Relaxed surfaces of Sc4SnN3 (P63/mmc)

Miller indices refer to the conventional cell with roughly a = 3.3 Å, c = 24.9 Å. A slab's termination, or an adsorbate's site, needn't be the most stable one. Unless it was free, the lattice is the bulk crystal's, which may come from another functional.

A (0001) slab (6 N, 8 Sc and 2 Sn atoms), relaxed in r2SCAN with the first 9 atoms held:
16
Lattice="3.2414 0 0 -1.6207 2.8071 0 0 0 37.2013" pbc="T T F"
Sc 1.621 0.936 12.435
N 0 1.871 13.831
Sc 0 0 14.931
Sn 1.621 0.936 17.377
Sc 0 0 19.824
N 0 1.871 20.924
Sc 1.621 0.936 22.32
N 0 0 23.564
Sc 0 1.871 24.809
Sc 0 0 7.441
N 1.621 0.936 8.554
Sc 0 1.871 9.946
N 0 0 11.202
N 1.621 0.936 26.191
Sc 0 0 27.32
Sn 0 1.871 29.926

A (10-10) slab (24 N, 32 Sc and 8 Sn atoms), relaxed in r2SCAN with the first 40 atoms held:
64
Lattice="3.2414 0 0 0 24.7478 0 0 0 30.8069" pbc="T T F"
Sc 1.621 1.245 12.128
Sc 1.621 11.129 12.128
N 1.621 15.014 12.128
N 1.621 22.108 12.128
N 0 2.64 13.064
N 0 9.734 13.064
Sc 0 13.618 13.064
Sn 0 18.561 13.064
Sc 0 23.503 13.064
N 1.621 0 14
Sc 1.621 3.74 14
Sc 1.621 8.633 14
N 1.621 12.374 14
Sc 1.621 16.114 14
Sc 1.621 21.007 14
Sc 0 1.245 14.936
Sn 0 6.187 14.936
Sc 0 11.129 14.936
N 0 15.014 14.936
N 0 22.108 14.936
N 1.621 2.64 15.871
N 1.621 9.734 15.871
Sc 1.621 13.618 15.871
Sn 1.621 18.561 15.871
Sc 1.621 23.503 15.871
N 0 0 16.807
Sc 0 3.74 16.807
Sc 0 8.633 16.807
N 0 12.374 16.807
Sc 0 16.114 16.807
Sc 0 21.007 16.807
Sc 1.621 1.245 17.743
Sn 1.621 6.187 17.743
Sc 1.621 11.129 17.743
N 1.621 15.014 17.743
N 1.621 22.108 17.743
N 0 2.64 18.678
N 0 9.734 18.678
Sc 0 13.618 18.678
Sc 0 23.503 18.678
Sn 0 18.561 7.357
Sc 1.621 16.089 8.445
Sc 1.621 21.033 8.445
N 0 15.036 9.346
N 0 22.086 9.346
Sn 1.621 18.561 10.164
Sc 1.621 13.674 10.4
Sc 1.621 23.448 10.4
N 0 12.399 11.221
Sc 0 16.182 11.207
Sc 0 20.939 11.207
N 0 24.723 11.221
N 1.621 0.025 19.586
Sc 1.621 3.808 19.599
Sc 1.621 8.566 19.599
N 1.621 12.349 19.586
Sc 0 1.3 20.407
Sc 0 11.074 20.407
Sn 0 6.187 20.643
N 1.621 2.662 21.461
N 1.621 9.712 21.461
Sc 0 3.715 22.362
Sc 0 8.659 22.362
Sn 1.621 6.187 23.45

A (10-11) slab (24 N, 32 Sc and 8 Sn atoms), relaxed in r2SCAN with the first 42 atoms held:
64
Lattice="3.2414 0 0 1.6207 24.9065 0 0 0 30.8946" pbc="T T F"
Sc 1.621 0.498 11.731
Sn 1.621 17.915 11.823
N 3.241 11.662 12.055
Sc 1.621 22.826 12.38
Sc 3.241 15.379 12.477
N 3.241 1.78 12.818
Sc 1.621 10.32 12.845
Sc 3.241 20.241 13.028
N 1.621 14.18 13.283
N 3.241 23.957 13.45
N 3.241 8.828 13.617
Sc 1.621 2.767 13.872
Sc 3.241 12.688 14.055
N 1.621 21.229 14.082
Sc 1.621 7.629 14.423
Sc 3.241 0.182 14.52
Sn 3.241 17.599 14.612
N 1.621 11.346 14.845
Sn 3.241 5.093 15.077
Sc 3.241 22.51 15.169
Sc 1.621 15.063 15.266
N 1.621 1.463 15.607
Sc 3.241 10.004 15.634
Sc 1.621 19.924 15.818
N 3.241 13.864 16.072
N 1.621 23.641 16.239
N 1.621 8.512 16.406
Sc 3.241 2.451 16.661
Sc 1.621 12.372 16.844
N 3.241 20.912 16.871
Sc 3.241 7.313 17.212
Sc 3.241 24.772 17.309
Sn 1.621 17.283 17.401
N 3.241 11.03 17.634
Sn 1.621 4.777 17.866
Sc 1.621 22.193 17.958
Sc 3.241 14.746 18.055
N 3.241 1.147 18.396
Sc 1.621 9.687 18.423
N 1.621 13.547 18.861
N 3.241 23.325 19.028
N 3.241 8.195 19.196
Sc 3.241 20.961 7.592
N 1.621 21.866 8.522
Sn 3.241 18.18 8.696
Sc 1.621 15.691 9.733
Sc 3.241 23.089 9.746
Sc 1.621 20.474 10.234
N 3.241 14.523 10.497
N 1.621 24.257 10.692
N 3.241 21.559 11.288
Sc 1.621 13.018 11.39
Sc 1.621 2.199 19.446
Sc 3.241 12.079 19.549
Sc 1.621 6.938 19.983
Sc 1.621 24.511 19.969
N 1.621 10.693 20.363
Sn 3.241 4.454 20.753
Sc 3.241 9.365 21.051
N 1.621 0.854 21.167
N 1.621 7.875 21.956
Sc 3.241 1.8 22.178
Sc 3.241 6.731 22.733
Sn 1.621 4.144 23.535

A (10-12) slab (24 N, 32 Sc and 8 Sn atoms), relaxed in r2SCAN with the first 38 atoms held:
64
Lattice="3.2414 0 0 0 25.3766 0 0 0 30.2427" pbc="T T F"
Sc 0 14.473 11.843
Sc 0 24.52 12.203
N 0 7.836 12.256
N 1.621 13.193 12.512
Sc 1.621 21.886 12.565
Sc 1.621 6.556 12.925
Sc 0 19.245 12.925
Sc 0 11.625 13.115
Sn 0 3.964 13.296
N 1.621 0.298 13.424
N 1.621 10.204 13.753
N 0 22.892 13.753
N 1.621 20.111 14.081
Sn 0 16.445 14.209
Sc 0 8.783 14.39
Sc 0 1.164 14.58
Sc 1.621 13.852 14.58
Sc 1.621 23.899 14.94
N 1.621 7.215 14.993
N 0 12.572 15.249
Sc 0 21.265 15.302
Sc 0 5.935 15.663
Sc 1.621 18.624 15.663
Sc 1.621 11.004 15.853
Sn 1.621 3.343 16.034
N 0 25.053 16.162
N 0 9.583 16.49
N 1.621 22.271 16.49
N 0 19.49 16.819
Sn 1.621 15.824 16.946
Sc 1.621 8.162 17.127
Sc 1.621 0.543 17.318
Sc 0 13.231 17.318
N 0 6.594 17.731
Sc 0 23.278 17.678
N 1.621 11.951 17.987
Sc 1.621 20.644 18.04
Sc 1.621 5.314 18.4
Sc 0 20.56 7.595
Sn 0 17.662 8.371
N 1.621 21.359 8.617
Sc 1.621 15.04 9.128
N 0 13.816 9.779
Sc 0 22.439 9.974
Sc 1.621 19.791 10.165
Sc 1.621 12.215 10.523
N 1.621 23.482 11.045
N 0 10.835 11.069
N 0 20.745 11.337
Sn 1.621 17.061 11.362
Sc 1.621 9.368 11.736
Sc 0 10.42 18.507
Sn 0 2.726 18.881
N 1.621 24.419 18.905
N 1.621 8.953 19.174
N 0 21.682 19.198
Sc 0 7.572 19.719
Sc 0 25.373 20.077
Sc 1.621 22.725 20.269
N 1.621 5.971 20.464
Sc 0 4.747 21.115
N 0 23.805 21.626
Sn 1.621 2.125 21.872
Sc 1.621 24.604 22.647
